Relaxed surfaces of SrCu2Sb2 (P4/nmm)

Miller indices refer to the conventional cell with roughly a = 4.6 Å, c = 10.8 Å. A slab's termination, or an adsorbate's site, needn't be the most stable one. Unless it was free, the lattice is the bulk crystal's, which may come from another functional.

A (100) slab (8 Cu, 8 Sb and 4 Sr atoms), relaxed in r2SCAN:
20
Lattice="4.5563 0 0 0 10.8031 0 0 0 22.2344" pbc="T T F"
Sb 1.139 5.402 7.441
Sb 3.417 9.455 7.524
Cu 3.417 6.818 7.744
Sr 3.417 2.633 7.852
Cu 1.139 10.582 8.181
Cu 1.139 4.067 9.822
Cu 3.417 10.765 9.814
Sr 1.139 8.067 9.887
Sb 3.417 5.416 9.952
Sb 1.139 1.464 10.092
Sb 3.417 9.34 12.142
Sr 3.417 2.736 12.347
Sb 1.139 5.387 12.282
Cu 1.139 0.039 12.42
Cu 3.417 6.736 12.412
Cu 3.417 0.221 14.054
Sr 1.139 8.17 14.382
Cu 1.139 3.985 14.49
Sb 1.139 1.348 14.711
Sb 3.417 5.401 14.793

A (100) slab with O added as an adsorbate (16 Cu, 1 O, 16 Sb and 8 Sr atoms), relaxed in r2SCAN with the first 20 atoms held:
41
Lattice="9.1125 0 0 0 10.8031 0 0 0 22.2344" pbc="T T F"
Sb 1.139 5.402 6.191
Sb 5.695 5.402 6.191
Sb 3.417 9.455 6.274
Sb 7.973 9.455 6.274
Cu 3.417 6.818 6.494
Cu 7.973 6.818 6.494
Sr 3.417 2.633 6.602
Sr 7.973 2.633 6.602
Cu 1.139 10.582 6.931
Cu 5.695 10.582 6.931
Cu 1.139 4.067 8.572
Cu 5.695 4.067 8.572
Sr 1.139 8.067 8.637
Sr 5.695 8.067 8.637
Cu 3.417 10.765 8.564
Cu 7.973 10.765 8.564
Sb 3.417 5.416 8.702
Sb 7.973 5.416 8.702
Sb 1.139 1.464 8.842
Sb 5.695 1.464 8.842
Cu 3.417 6.873 10.823
Sb 7.973 9.319 10.931
Sb 3.417 9.42 10.857
Sr 3.417 2.744 11.066
Sr 7.973 2.76 11.084
Sb 1.192 5.405 11.087
Sb 5.642 5.405 11.087
Cu 1.103 0.03 11.206
Cu 5.731 0.03 11.206
Cu 7.973 6.703 11.162
Cu 3.417 0.254 12.804
Cu 7.973 0.257 12.781
Sr 1.377 8.015 13.248
Sr 5.457 8.015 13.248
Cu 1.174 4.002 13.277
Cu 5.66 4.002 13.277
Sb 1.142 1.372 13.459
Sb 5.692 1.372 13.459
Sb 7.973 5.352 13.517
O 3.417 6.951 13.838
Sb 3.417 4.954 14.192

A (100) slab with O added as an adsorbate (16 Cu, 1 O, 16 Sb and 8 Sr atoms), relaxed in r2SCAN with the first 20 atoms held:
41
Lattice="9.1125 0 0 0 10.8031 0 0 0 22.2344" pbc="T T F"
Sb 1.139 5.402 6.191
Sb 5.695 5.402 6.191
Sb 3.417 9.455 6.274
Sb 7.973 9.455 6.274
Cu 3.417 6.818 6.494
Cu 7.973 6.818 6.494
Sr 3.417 2.633 6.602
Sr 7.973 2.633 6.602
Cu 1.139 10.582 6.931
Cu 5.695 10.582 6.931
Cu 1.139 4.067 8.572
Cu 5.695 4.067 8.572
Sr 1.139 8.067 8.637
Sr 5.695 8.067 8.637
Cu 3.417 10.765 8.564
Cu 7.973 10.765 8.564
Sb 3.417 5.416 8.702
Sb 7.973 5.416 8.702
Sb 1.139 1.464 8.842
Sb 5.695 1.464 8.842
Sb 3.417 9.484 10.84
Sb 7.973 9.293 10.909
Sr 7.973 2.732 11.035
Sb 1.159 5.441 11.029
Sb 5.676 5.441 11.029
Sr 3.417 2.519 11.11
Cu 3.417 6.856 11.086
Cu 1.061 10.787 11.114
Cu 5.774 10.787 11.114
Cu 7.973 6.749 11.221
Cu 7.973 0.223 12.768
Cu 1.109 3.889 13.111
Cu 5.725 3.889 13.111
Cu 3.417 10.769 13.232
Sb 3.417 5.216 13.337
Sb 1.129 1.322 13.376
Sb 5.706 1.322 13.376
Sr 1.414 8.281 13.418
Sr 5.42 8.281 13.418
Sb 7.973 5.293 13.475
O 3.417 9.049 14.058

A (100) slab (16 Cu, 16 Sb and 8 Sr atoms), relaxed in r2SCAN with the first 20 atoms held:
40
Lattice="9.1125 0 0 0 10.8031 0 0 0 22.2344" pbc="T T F"
Sb 1.139 5.402 6.191
Sb 5.695 5.402 6.191
Sb 3.417 9.455 6.274
Sb 7.973 9.455 6.274
Cu 3.417 6.818 6.494
Cu 7.973 6.818 6.494
Sr 3.417 2.633 6.602
Sr 7.973 2.633 6.602
Cu 1.139 10.582 6.931
Cu 5.695 10.582 6.931
Cu 1.139 4.067 8.572
Cu 5.695 4.067 8.572
Sr 1.139 8.067 8.637
Sr 5.695 8.067 8.637
Cu 3.417 10.765 8.564
Cu 7.973 10.765 8.564
Sb 3.417 5.416 8.702
Sb 7.973 5.416 8.702
Sb 1.139 1.464 8.842
Sb 5.695 1.464 8.842
Sb 3.417 9.348 10.895
Sb 7.973 9.354 10.902
Sb 1.135 5.396 11.039
Sb 5.7 5.396 11.039
Cu 1.144 0.051 11.149
Cu 5.691 0.051 11.149
Sr 7.973 2.749 11.096
Sr 3.417 2.759 11.102
Cu 3.417 6.743 11.228
Cu 7.973 6.748 11.175
Cu 3.417 0.233 12.809
Cu 7.973 0.239 12.811
Sr 1.139 8.206 13.147
Sr 5.695 8.206 13.147
Cu 1.147 3.994 13.251
Cu 5.688 3.994 13.251
Sb 1.142 1.355 13.446
Sb 5.692 1.355 13.446
Sb 7.973 5.417 13.55
Sb 3.417 5.415 13.597
